Relaxed structures from a DFT study of MoO2Cl2 adsorbed on Mo(110) precovered with 14.3 Zn per nm²

They can include metastable forms and reference structures, such as a clean host or a free molecule. Learned potentials proposed many of the starting structures, and made any amorphous part.

A slab (Cl2Mo65O2Zn16), relaxed in rev-vdW-DF2 with the first 32 atoms held:
85
Lattice="10.9074 0 0 -3.6358 10.2836 0 0 0 27.5" pbc="T T F"
Mo 0 0 6
Mo 2.727 0 6
Mo 5.454 0 6
Mo 8.181 0 6
Mo -0.909 2.571 6
Mo 1.818 2.571 6
Mo 4.545 2.571 6
Mo 7.272 2.571 6
Mo -1.818 5.142 6
Mo 0.909 5.142 6
Mo 3.636 5.142 6
Mo 6.363 5.142 6
Mo -2.727 7.713 6
Mo 0 7.713 6
Mo 2.727 7.713 6
Mo 5.454 7.713 6
Mo 0.909 1.285 8.226
Mo 3.636 1.285 8.226
Mo 6.363 1.285 8.226
Mo 9.089 1.285 8.226
Mo 0 3.856 8.226
Mo 2.727 3.856 8.226
Mo 5.454 3.856 8.226
Mo 8.181 3.856 8.226
Mo -0.909 6.427 8.226
Mo 1.818 6.427 8.226
Mo 4.545 6.427 8.226
Mo 7.272 6.427 8.226
Mo -1.818 8.998 8.226
Mo 0.909 8.998 8.226
Mo 3.636 8.998 8.226
Mo 6.363 8.998 8.226
Mo 5.449 0.002 10.449
Mo 1.823 2.567 10.448
Mo 9.083 5.145 10.449
Mo -2.723 7.718 10.441
Mo 5.46 7.708 10.45
Mo -0.909 10.282 10.446
Mo 8.173 0.006 10.456
Mo 10.903 0.002 10.452
Mo 4.546 2.574 10.472
Mo 7.261 2.577 10.474
Mo 9.996 2.572 10.454
Mo 0.917 5.136 10.455
Mo 3.645 5.134 10.474
Mo 6.362 5.143 10.469
Mo 0.003 7.709 10.452
Mo 2.731 7.71 10.455
Mo 0.901 1.273 12.617
Mo 0.001 3.855 12.61
Mo -0.899 6.438 12.612
Mo -1.821 8.993 12.619
Mo 0.902 8.987 12.619
Mo 3.634 9 12.612
Mo 6.372 9.012 12.611
Mo 3.628 1.275 12.653
Mo 6.357 1.294 12.692
Mo 9.09 1.288 12.665
Mo 2.735 3.856 12.692
Mo 5.46 3.864 12.734
Mo 8.181 3.862 12.672
Mo 1.821 6.427 12.664
Mo 4.551 6.43 12.68
Mo 7.271 6.423 12.67
Zn 10.876 0.019 14.829
Zn 1.758 2.53 14.804
Zn 4.473 2.486 14.847
Zn 7.339 2.498 14.844
Zn -0.849 2.595 14.805
Zn 0.851 5.123 14.808
Zn -1.788 5.207 14.796
Zn 0.021 7.694 14.828
Zn -2.703 7.761 14.826
Zn 2.727 7.769 14.799
Zn 5.483 7.795 14.799
Zn -0.949 10.235 14.808
Zn 1.798 10.213 14.805
Zn 4.541 10.228 14.819
Zn 3.6 5.153 14.857
Zn 6.406 5.299 14.937
O 7.352 3.131 16.729
Cl 3.863 5.458 17.202
Cl 4.463 2.269 17.321
Mo 6.005 4.128 17.331
O 6.552 5.056 18.63

A slab (Cl2Mo65O2Zn16), relaxed in rev-vdW-DF2 with the first 32 atoms held:
85
Lattice="10.9074 0 0 -3.6358 10.2836 0 0 0 27.5" pbc="T T F"
Mo 0 0 6
Mo 2.727 0 6
Mo 5.454 0 6
Mo 8.181 0 6
Mo -0.909 2.571 6
Mo 1.818 2.571 6
Mo 4.545 2.571 6
Mo 7.272 2.571 6
Mo -1.818 5.142 6
Mo 0.909 5.142 6
Mo 3.636 5.142 6
Mo 6.363 5.142 6
Mo -2.727 7.713 6
Mo 0 7.713 6
Mo 2.727 7.713 6
Mo 5.454 7.713 6
Mo 0.909 1.285 8.226
Mo 3.636 1.285 8.226
Mo 6.363 1.285 8.226
Mo 9.089 1.285 8.226
Mo 0 3.856 8.226
Mo 2.727 3.856 8.226
Mo 5.454 3.856 8.226
Mo 8.181 3.856 8.226
Mo -0.909 6.427 8.226
Mo 1.818 6.427 8.226
Mo 4.545 6.427 8.226
Mo 7.272 6.427 8.226
Mo -1.818 8.998 8.226
Mo 0.909 8.998 8.226
Mo 3.636 8.998 8.226
Mo 6.363 8.998 8.226
Mo 2.719 0.003 10.45
Mo 1.817 2.577 10.448
Mo -0.001 7.713 10.448
Mo 2.73 7.708 10.449
Mo 10.901 0.004 10.464
Mo -0.904 2.569 10.462
Mo 4.547 2.569 10.451
Mo 7.28 2.566 10.46
Mo 0.911 5.144 10.45
Mo 3.634 5.14 10.45
Mo 6.365 5.142 10.454
Mo 9.087 5.139 10.46
Mo 5.45 7.715 10.467
Mo 8.171 7.718 10.461
Mo 1.827 10.28 10.457
Mo 4.547 10.279 10.468
Mo 3.64 1.288 12.624
Mo 5.447 3.849 12.611
Mo 2.737 3.865 12.627
Mo -0.898 6.431 12.617
Mo 1.815 6.419 12.612
Mo -1.818 9.002 12.647
Mo 0.899 8.989 12.618
Mo 0.908 1.296 12.67
Mo 6.356 1.282 12.658
Mo 9.097 1.286 12.692
Mo 0.001 3.856 12.677
Mo 8.185 3.862 12.653
Mo 4.546 6.422 12.663
Mo 7.271 6.436 12.674
Mo 3.64 8.987 12.688
Mo 6.356 8.994 12.686
Zn 2.752 0.014 14.824
Zn 8.054 0.079 14.823
Zn 1.876 2.605 14.796
Zn 4.54 2.576 14.829
Zn 7.188 2.637 14.802
Zn 3.623 5.122 14.837
Zn 6.354 5.09 14.809
Zn -1.828 5.2 14.813
Zn 0.91 5.195 14.821
Zn -2.658 7.708 14.81
Zn -0.008 7.726 14.836
Zn 2.634 7.679 14.812
Zn 1.718 10.276 14.801
Zn 0.126 0.008 14.86
Zn -0.918 2.629 14.877
Zn 5.359 7.613 14.878
O 6.14 8.172 16.634
Cl -0.657 2.085 17.195
Cl 7.704 0.061 17.336
Mo 6.406 9.819 17.28
O -3.334 9.764 18.498

A slab (Cl2Mo65O2Zn16), relaxed in rev-vdW-DF2 with the first 32 atoms held:
85
Lattice="10.9074 0 0 -3.6358 10.2836 0 0 0 27.5" pbc="T T F"
Mo 0 0 6
Mo 2.727 0 6
Mo 5.454 0 6
Mo 8.181 0 6
Mo -0.909 2.571 6
Mo 1.818 2.571 6
Mo 4.545 2.571 6
Mo 7.272 2.571 6
Mo -1.818 5.142 6
Mo 0.909 5.142 6
Mo 3.636 5.142 6
Mo 6.363 5.142 6
Mo -2.727 7.713 6
Mo 0 7.713 6
Mo 2.727 7.713 6
Mo 5.454 7.713 6
Mo 0.909 1.285 8.226
Mo 3.636 1.285 8.226
Mo 6.363 1.285 8.226
Mo 9.089 1.285 8.226
Mo 0 3.856 8.226
Mo 2.727 3.856 8.226
Mo 5.454 3.856 8.226
Mo 8.181 3.856 8.226
Mo -0.909 6.427 8.226
Mo 1.818 6.427 8.226
Mo 4.545 6.427 8.226
Mo 7.272 6.427 8.226
Mo -1.818 8.998 8.226
Mo 0.909 8.998 8.226
Mo 3.636 8.998 8.226
Mo 6.363 8.998 8.226
Mo 0.005 0.003 10.445
Mo 1.817 2.568 10.448
Mo 4.541 2.57 10.449
Mo 9.994 2.573 10.449
Mo 2.731 0.001 10.452
Mo 7.265 2.579 10.459
Mo 0.906 5.145 10.451
Mo 3.637 5.139 10.461
Mo 6.358 5.144 10.469
Mo 9.084 5.147 10.46
Mo -2.728 7.715 10.46
Mo 0 7.71 10.46
Mo 2.735 7.709 10.462
Mo 5.459 7.71 10.46
Mo 1.821 10.282 10.454
Mo 4.549 10.278 10.452
Mo 0.916 1.299 12.62
Mo 3.633 1.284 12.622
Mo 6.361 1.278 12.623
Mo 9.091 1.288 12.63
Mo -0.008 3.842 12.603
Mo 2.719 3.854 12.65
Mo 0.914 9.01 12.628
Mo 5.445 3.867 12.689
Mo 8.176 3.852 12.663
Mo -0.909 6.431 12.658
Mo 1.821 6.428 12.676
Mo 4.542 6.422 12.679
Mo 7.271 6.434 12.688
Mo -1.816 9 12.667
Mo 3.639 8.994 12.664
Mo 6.38 9.002 12.652
Zn 0.028 0.059 14.79
Zn 1.827 2.537 14.829
Zn 4.567 2.487 14.824
Zn 7.32 2.472 14.816
Zn -0.882 2.566 14.832
Zn -1.742 5.069 14.804
Zn 0.862 5.081 14.797
Zn 0.095 7.697 14.815
Zn 2.742 7.751 14.841
Zn 5.474 7.788 14.831
Zn -0.844 10.282 14.825
Zn 1.858 10.281 14.838
Zn 4.587 10.281 14.839
Zn 3.574 5.036 14.85
Zn 6.387 5.045 14.86
Zn -2.582 7.744 14.877
O 7.652 7.679 16.826
O 6.451 5.152 16.927
Cl 3.58 6.266 16.979
Mo 6.152 6.861 17.23
Cl 5.501 7.694 19.242

A slab (Cl2Mo65O2Zn16), relaxed in rev-vdW-DF2 with the first 32 atoms held:
85
Lattice="10.9074 0 0 -3.6358 10.2836 0 0 0 27.5" pbc="T T F"
Mo 0 0 6
Mo 2.727 0 6
Mo 5.454 0 6
Mo 8.181 0 6
Mo -0.909 2.571 6
Mo 1.818 2.571 6
Mo 4.545 2.571 6
Mo 7.272 2.571 6
Mo -1.818 5.142 6
Mo 0.909 5.142 6
Mo 3.636 5.142 6
Mo 6.363 5.142 6
Mo -2.727 7.713 6
Mo 0 7.713 6
Mo 2.727 7.713 6
Mo 5.454 7.713 6
Mo 0.909 1.285 8.226
Mo 3.636 1.285 8.226
Mo 6.363 1.285 8.226
Mo 9.089 1.285 8.226
Mo 0 3.856 8.226
Mo 2.727 3.856 8.226
Mo 5.454 3.856 8.226
Mo 8.181 3.856 8.226
Mo -0.909 6.427 8.226
Mo 1.818 6.427 8.226
Mo 4.545 6.427 8.226
Mo 7.272 6.427 8.226
Mo -1.818 8.998 8.226
Mo 0.909 8.998 8.226
Mo 3.636 8.998 8.226
Mo 6.363 8.998 8.226
Mo 5.445 0.005 10.448
Mo 0.001 7.714 10.45
Mo 2.73 7.717 10.438
Mo 5.46 7.708 10.446
Mo 4.543 10.282 10.441
Mo 2.717 0.005 10.457
Mo 10.905 0.003 10.456
Mo -0.908 2.573 10.47
Mo 1.811 2.577 10.475
Mo 4.538 2.577 10.46
Mo 7.272 2.568 10.455
Mo -1.808 5.136 10.467
Mo 0.909 5.141 10.469
Mo 3.635 5.14 10.457
Mo 6.373 5.135 10.456
Mo -2.72 7.707 10.455
Mo 3.629 1.289 12.64
Mo 6.35 1.277 12.634
Mo 5.453 3.857 12.64
Mo 4.556 6.437 12.614
Mo 7.282 6.42 12.646
Mo 1.827 6.452 12.648
Mo -1.82 8.996 12.634
Mo 0.912 9.016 12.617
Mo 3.633 8.992 12.581
Mo 6.356 8.982 12.62
Mo 0.905 1.285 12.695
Mo 9.073 1.269 12.659
Mo 0.001 3.865 12.707
Mo 2.725 3.857 12.705
Mo 8.181 3.853 12.69
Mo -0.903 6.426 12.686
Zn 7.193 2.513 14.81
Zn 9.961 2.505 14.795
Zn 4.539 2.557 14.827
Zn 6.413 5.121 14.833
Zn 1.069 5.221 14.798
Zn 3.781 5.164 14.818
Zn -2.673 7.669 14.832
Zn 5.53 7.651 14.841
Zn 0.036 7.808 14.797
Zn 2.823 7.754 14.795
Zn 4.53 10.149 14.779
Zn 7.287 10.168 14.804
Zn -0.902 10.278 14.825
Zn 1.805 10.28 14.839
Zn 1.83 2.537 14.919
Zn 9.092 5.107 14.958
O 0.552 5.689 16.672
Cl 8.987 2.372 17.083
Mo -0.508 4.413 17.328
Cl 1.308 2.793 17.401
O -1.361 5.015 18.653

A slab (Cl2Mo65O2Zn16), relaxed in rev-vdW-DF2 with the first 32 atoms held:
85
Lattice="10.9074 0 0 -3.6358 10.2836 0 0 0 27.5" pbc="T T F"
Mo 0 0 6
Mo 2.727 0 6
Mo 5.454 0 6
Mo 8.181 0 6
Mo -0.909 2.571 6
Mo 1.818 2.571 6
Mo 4.545 2.571 6
Mo 7.272 2.571 6
Mo -1.818 5.142 6
Mo 0.909 5.142 6
Mo 3.636 5.142 6
Mo 6.363 5.142 6
Mo -2.727 7.713 6
Mo 0 7.713 6
Mo 2.727 7.713 6
Mo 5.454 7.713 6
Mo 0.909 1.285 8.226
Mo 3.636 1.285 8.226
Mo 6.363 1.285 8.226
Mo 9.089 1.285 8.226
Mo 0 3.856 8.226
Mo 2.727 3.856 8.226
Mo 5.454 3.856 8.226
Mo 8.181 3.856 8.226
Mo -0.909 6.427 8.226
Mo 1.818 6.427 8.226
Mo 4.545 6.427 8.226
Mo 7.272 6.427 8.226
Mo -1.818 8.998 8.226
Mo 0.909 8.998 8.226
Mo 3.636 8.998 8.226
Mo 6.363 8.998 8.226
Mo 8.183 0.003 10.447
Mo -0.909 2.57 10.448
Mo 1.812 2.574 10.448
Mo -1.814 5.139 10.449
Mo 5.447 7.718 10.449
Mo 1.824 10.279 10.449
Mo 2.727 -0.001 10.453
Mo 4.54 2.575 10.455
Mo 7.269 2.572 10.454
Mo 0.912 5.144 10.47
Mo 3.629 5.144 10.47
Mo 6.36 5.144 10.454
Mo -2.721 7.709 10.456
Mo 0.005 7.707 10.469
Mo 2.728 7.713 10.468
Mo -3.634 10.281 10.454
Mo 0.9 1.28 12.623
Mo 3.634 1.289 12.607
Mo 6.37 1.293 12.62
Mo 9.086 1.282 12.632
Mo 8.177 3.848 12.62
Mo 7.273 6.428 12.611
Mo 6.369 9.012 12.616
Mo -0.002 3.854 12.663
Mo 2.726 3.87 12.689
Mo 5.459 3.854 12.667
Mo -0.895 6.431 12.687
Mo 1.819 6.431 12.697
Mo 4.544 6.428 12.676
Mo -1.821 9.005 12.663
Mo 0.91 8.998 12.668
Mo 3.627 8.985 12.679
Zn 5.509 0.012 14.801
Zn 8.214 0.031 14.836
Zn 2.727 0.085 14.806
Zn 1.815 2.518 14.811
Zn 4.568 2.476 14.81
Zn 9.979 2.523 14.819
Zn 7.266 2.575 14.828
Zn 6.457 5.149 14.794
Zn 9.058 5.106 14.806
Zn 8.116 7.688 14.818
Zn -0.116 7.803 14.839
Zn 5.488 7.765 14.796
Zn -3.609 10.263 14.83
Zn 0.871 5.039 14.863
Zn 3.732 5.059 14.854
Zn 2.796 7.743 14.928
O 0.447 7.949 16.797
O 0.914 5.221 16.895
Cl 3.939 5.544 17.167
Mo 1.686 6.774 17.226
Cl 2.314 7.405 19.314
